Relaxed surfaces of CaPdPb2 (Cmcm)

Miller indices refer to the conventional cell with roughly a = 4.5 Å, b = 11.4 Å, c = 7.8 Å. A slab's termination, or an adsorbate's site, needn't be the most stable one. Unless it was free, the lattice is the bulk crystal's, which may come from another functional.

A (010) slab (4 Ca, 8 Pb and 4 Pd atoms), relaxed in r2SCAN:
16
Lattice="4.5406 0 0 0 7.7851 0 0 0 24.8168" pbc="T T F"
Ca 0 1.946 7.868
Pb 2.27 4.273 8.22
Pb 2.27 7.404 8.22
Pd 0 5.839 9.022
Pd 2.27 1.946 10.148
Pb 0 0.31 10.784
Pb 0 3.582 10.784
Ca 2.27 5.839 11.547
Ca 2.27 1.946 13.269
Pb 0 4.203 14.033
Pb 0 7.475 14.033
Pd 2.27 5.839 14.669
Pd 0 1.946 15.795
Pb 2.27 0.381 16.597
Pb 2.27 3.512 16.597
Ca 0 5.839 16.949

A (010) slab with H added as an adsorbate (8 Ca, 1 H, 16 Pb and 8 Pd atoms), relaxed in r2SCAN with the first 16 atoms held:
33
Lattice="4.5406 7.7851 0 -4.5406 7.7851 0 0 0 24.8168" pbc="T T F"
Ca 0 1.946 6.618
Ca 0 9.731 6.618
Pb -2.27 4.273 6.97
Pb 2.27 4.273 6.97
Pb -2.27 7.404 6.97
Pb 2.27 7.404 6.97
Pd 0 5.839 7.772
Pd 0 13.624 7.772
Pd -2.27 9.731 8.898
Pd 2.27 9.731 8.898
Pb 0 0.31 9.534
Pb 0 3.582 9.534
Pb 0 8.095 9.534
Pb 0 11.367 9.534
Ca -2.27 5.839 10.297
Ca 2.27 5.839 10.297
Ca 2.27 9.693 11.979
Ca -2.27 9.769 11.979
Pb 0.008 4.231 12.807
Pb 0.008 7.447 12.807
Pb -0.008 12.016 12.807
Pb -0.008 15.232 12.807
Pd -2.27 5.839 13.43
Pd 2.27 5.839 13.427
Pd 0 1.946 14.491
Pd 0 9.731 14.491
Pb -2.27 8.306 15.251
Pb 2.27 11.157 15.251
Pb 2.27 8.039 15.363
Pb -2.27 11.424 15.363
Ca -0.372 5.839 15.964
Ca 0.372 13.624 15.964
H -2.27 5.839 17.147

A (010) slab with H added as an adsorbate (8 Ca, 1 H, 16 Pb and 8 Pd atoms), relaxed in r2SCAN with the first 16 atoms held:
33
Lattice="4.5406 7.7851 0 -4.5406 7.7851 0 0 0 24.8168" pbc="T T F"
Ca 0 1.946 6.618
Ca 0 9.731 6.618
Pb -2.27 4.273 6.97
Pb 2.27 4.273 6.97
Pb -2.27 7.404 6.97
Pb 2.27 7.404 6.97
Pd 0 5.839 7.772
Pd 0 13.624 7.772
Pd -2.27 9.731 8.898
Pd 2.27 9.731 8.898
Pb 0 0.31 9.534
Pb 0 3.582 9.534
Pb 0 8.095 9.534
Pb 0 11.367 9.534
Ca -2.27 5.839 10.297
Ca 2.27 5.839 10.297
Ca -2.27 9.721 12.047
Ca 2.27 9.783 12.095
Pb -0.005 4.247 12.756
Pb 0.034 7.516 12.821
Pb 0.005 12.033 12.756
Pb -0.034 15.301 12.821
Pd 2.27 5.791 13.398
Pd -2.27 5.974 13.385
Pd -0.045 2.048 14.576
Pd 0.045 9.833 14.576
H -2.27 5.243 14.958
Pb 2.27 7.966 15.353
Pb -2.27 8.269 15.412
Pb -2.27 11.341 15.393
Ca -0.143 5.737 15.719
Ca 0.143 13.522 15.719
Pb 2.27 10.983 15.844

A (010) slab with H added as an adsorbate (8 Ca, 1 H, 16 Pb and 8 Pd atoms), relaxed in r2SCAN with the first 16 atoms held:
33
Lattice="4.5406 7.7851 0 -4.5406 7.7851 0 0 0 24.8168" pbc="T T F"
Ca 0 1.946 6.618
Ca 0 9.731 6.618
Pb -2.27 4.273 6.97
Pb 2.27 4.273 6.97
Pb -2.27 7.404 6.97
Pb 2.27 7.404 6.97
Pd 0 5.839 7.772
Pd 0 13.624 7.772
Pd -2.27 9.731 8.898
Pd 2.27 9.731 8.898
Pb 0 0.31 9.534
Pb 0 3.582 9.534
Pb 0 8.095 9.534
Pb 0 11.367 9.534
Ca -2.27 5.839 10.297
Ca 2.27 5.839 10.297
Ca -2.256 9.749 12.035
Ca 2.256 9.749 12.035
Pb 0 7.402 12.748
Pb 0 12.085 12.746
Pb 0 4.187 12.824
Pb 0 15.386 12.937
Pd -2.274 5.846 13.471
Pd 2.274 5.846 13.471
Pd 0 9.688 14.361
Pd 0 2.112 14.911
Pb -2.195 8.169 15.41
Pb 2.195 8.169 15.41
Pb -2.063 11.318 15.415
Pb 2.063 11.318 15.415
Ca 0 5.682 15.751
Ca 0 13.786 15.814
H 0 3.244 16.097

A (010) slab (8 Ca, 16 Pb and 8 Pd atoms), relaxed in r2SCAN with the first 16 atoms held:
32
Lattice="4.5406 7.7851 0 -4.5406 7.7851 0 0 0 24.8168" pbc="T T F"
Ca 0 1.946 6.618
Ca 0 9.731 6.618
Pb -2.27 4.273 6.97
Pb 2.27 4.273 6.97
Pb -2.27 7.404 6.97
Pb 2.27 7.404 6.97
Pd 0 5.839 7.772
Pd 0 13.624 7.772
Pd -2.27 9.731 8.898
Pd 2.27 9.731 8.898
Pb 0 0.31 9.534
Pb 0 3.582 9.534
Pb 0 8.095 9.534
Pb 0 11.367 9.534
Ca -2.27 5.839 10.297
Ca 2.27 5.839 10.297
Ca -2.27 9.727 12.038
Ca 2.27 9.736 12.038
Pb 0.005 4.203 12.806
Pb 0.005 7.475 12.806
Pb -0.005 11.988 12.806
Pb -0.005 15.26 12.806
Pd -2.27 5.839 13.415
Pd 2.27 5.839 13.448
Pd 0 1.946 14.568
Pd 0 9.731 14.568
Pb -2.27 8.169 15.39
Pb 2.27 8.179 15.41
Pb -2.27 11.284 15.41
Pb 2.27 11.294 15.39
Ca 0.001 5.839 15.73
Ca -0.001 13.624 15.73

A (010) slab with CO added as an adsorbate (1 C, 8 Ca, 1 O, 16 Pb and 8 Pd atoms), relaxed in r2SCAN with the first 16 atoms held:
34
Lattice="4.5406 7.7851 0 -4.5406 7.7851 0 0 0 24.8168" pbc="T T F"
Ca 0 1.946 6.618
Ca 0 9.731 6.618
Pb -2.27 4.273 6.97
Pb 2.27 4.273 6.97
Pb -2.27 7.404 6.97
Pb 2.27 7.404 6.97
Pd 0 5.839 7.772
Pd 0 13.624 7.772
Pd -2.27 9.731 8.898
Pd 2.27 9.731 8.898
Pb 0 0.31 9.534
Pb 0 3.582 9.534
Pb 0 8.095 9.534
Pb 0 11.367 9.534
Ca -2.27 5.839 10.297
Ca 2.27 5.839 10.297
Ca -2.272 9.738 12.004
Ca 2.269 9.726 12.005
Pb 0.014 4.219 12.815
Pb 0.015 7.459 12.814
Pb -0.025 12 12.82
Pb -0.025 15.248 12.82
Pd -2.276 5.84 13.45
Pd 2.263 5.839 13.45
Pd -0.009 1.954 14.566
Pd -0.009 9.724 14.566
Pb -2.285 8.182 15.281
Pb 2.255 11.282 15.283
Pb 2.279 8.138 15.39
Pb -2.262 11.326 15.391
Ca -0.017 5.84 15.853
Ca 0.095 13.625 15.88
C -2.414 5.845 17.336
O -1.375 5.85 17.896

A (010) slab with CO added as an adsorbate (1 C, 8 Ca, 1 O, 16 Pb and 8 Pd atoms), relaxed in r2SCAN with the first 16 atoms held:
34
Lattice="4.5406 7.7851 0 -4.5406 7.7851 0 0 0 24.8168" pbc="T T F"
Ca 0 1.946 6.618
Ca 0 9.731 6.618
Pb -2.27 4.273 6.97
Pb 2.27 4.273 6.97
Pb -2.27 7.404 6.97
Pb 2.27 7.404 6.97
Pd 0 5.839 7.772
Pd 0 13.624 7.772
Pd -2.27 9.731 8.898
Pd 2.27 9.731 8.898
Pb 0 0.31 9.534
Pb 0 3.582 9.534
Pb 0 8.095 9.534
Pb 0 11.367 9.534
Ca -2.27 5.839 10.297
Ca 2.27 5.839 10.297
Ca -2.274 9.731 12.028
Ca 2.274 9.731 12.028
Pb 0 4.211 12.805
Pb 0 7.455 12.788
Pb 0 11.969 12.819
Pb 0 15.247 12.796
Pd -2.274 5.83 13.432
Pd 2.274 5.83 13.432
Pd 0 1.953 14.541
Pd 0 9.687 14.559
Pb -2.292 8.163 15.372
Pb 2.292 8.163 15.372
Pb -2.26 11.28 15.39
Pb 2.26 11.28 15.39
Ca 0 13.606 15.733
Ca 0 5.864 15.769
C 0 7.436 17.771
O 0 8.117 18.683
